Relaxed surfaces of ScNi2As2 (P4/nmm)

Miller indices refer to the conventional cell with roughly a = 4.0 Å, c = 8.9 Å. A slab's termination, or an adsorbate's site, needn't be the most stable one. Unless it was free, the lattice is the bulk crystal's, which may come from another functional.

A (001) slab (8 As, 8 Ni and 4 Sc atoms), relaxed in r2SCAN:
20
Lattice="5.4992 0 0 0 5.4992 0 0 0 24.8293" pbc="T T F"
As 0.455 0.919 7.884
As 2.238 4.635 7.879
Ni 4.098 0.023 8.872
Ni 1.351 2.775 8.872
Sc 4.116 2.757 10.235
Sc 1.357 0.016 10.36
As 4.108 0.011 11.127
As 1.363 2.765 11.127
Ni 2.755 1.408 12.471
Ni 5.471 1.402 12.488
Ni 2.748 4.125 12.493
Ni 5.465 4.118 12.471
As 1.359 0.014 13.779
As 4.11 2.763 13.823
Sc 4.109 0.013 14.878
Sc 1.36 2.763 14.878
Ni 1.359 0.014 16.001
Ni 4.111 2.762 16.031
As 2.729 1.384 16.988
As 5.489 4.144 16.988

A (001) slab with Cl added as an adsorbate (16 As, 1 Cl, 16 Ni and 8 Sc atoms), relaxed in r2SCAN with the first 24 atoms held:
41
Lattice="5.4992 5.4992 0 -5.4992 5.4992 0 0 0 24.8293" pbc="T T F"
As 0.455 0.919 6.634
As -3.261 4.635 6.629
As 2.238 4.635 6.629
As 0.455 6.418 6.634
Ni 1.351 2.775 7.622
Ni -1.401 5.522 7.622
Ni 4.098 5.522 7.622
Ni 1.351 8.274 7.622
Sc -1.383 2.757 8.985
Sc -1.383 8.256 8.985
Sc -4.142 5.515 9.11
Sc 1.357 5.515 9.11
As 1.363 2.765 9.877
As -1.391 5.51 9.877
As 4.108 5.51 9.877
As 1.363 8.264 9.877
Ni -0.029 1.402 11.238
Ni -2.751 4.125 11.243
Ni -0.034 4.118 11.221
Ni 2.748 4.125 11.243
Ni -2.744 6.907 11.221
Ni -0.029 6.901 11.238
Ni 2.755 6.907 11.221
Ni -0.034 9.617 11.221
As -1.375 2.749 12.629
As -4.154 5.528 12.586
As 1.33 5.542 12.565
As -1.355 8.228 12.615
Sc 1.358 2.761 13.345
Sc 4.111 5.515 13.344
Sc -1.429 5.474 13.602
Sc 1.397 8.299 13.6
Ni 1.35 5.521 14.779
Ni -1.38 8.247 14.821
Ni -0.994 2.366 14.899
Ni -4.52 5.892 14.889
Cl -2.788 4.159 15.419
As 0.585 3.704 15.909
As 3.166 6.287 15.907
As -3.221 7.5 15.92
As -0.63 10.089 15.916

A (001) slab with Cl added as an adsorbate (16 As, 1 Cl, 16 Ni and 8 Sc atoms), relaxed in r2SCAN with the first 24 atoms held:
41
Lattice="5.4992 5.4992 0 -5.4992 5.4992 0 0 0 24.8293" pbc="T T F"
As 0.455 0.919 6.634
As -3.261 4.635 6.629
As 2.238 4.635 6.629
As 0.455 6.418 6.634
Ni 1.351 2.775 7.622
Ni -1.401 5.522 7.622
Ni 4.098 5.522 7.622
Ni 1.351 8.274 7.622
Sc -1.383 2.757 8.985
Sc -1.383 8.256 8.985
Sc -4.142 5.515 9.11
Sc 1.357 5.515 9.11
As 1.363 2.765 9.877
As -1.391 5.51 9.877
As 4.108 5.51 9.877
As 1.363 8.264 9.877
Ni -0.029 1.402 11.238
Ni -2.751 4.125 11.243
Ni -0.034 4.118 11.221
Ni 2.748 4.125 11.243
Ni -2.744 6.907 11.221
Ni -0.029 6.901 11.238
Ni 2.755 6.907 11.221
Ni -0.034 9.617 11.221
As 1.352 5.528 12.543
As -1.375 2.745 12.619
As -4.155 5.525 12.567
As -1.376 8.254 12.589
Sc 4.052 5.452 13.355
Sc 1.349 8.252 13.416
Sc -1.439 5.468 13.539
Sc 1.495 2.907 13.642
Ni -0.966 2.367 14.806
Ni 1.378 5.581 14.816
Ni -4.51 5.927 14.768
Ni -1.296 8.277 14.845
As -0.097 4.173 15.692
As -2.722 6.799 15.689
Cl 0.682 7.565 15.699
As 3.286 6.321 15.909
As -0.537 10.193 15.909
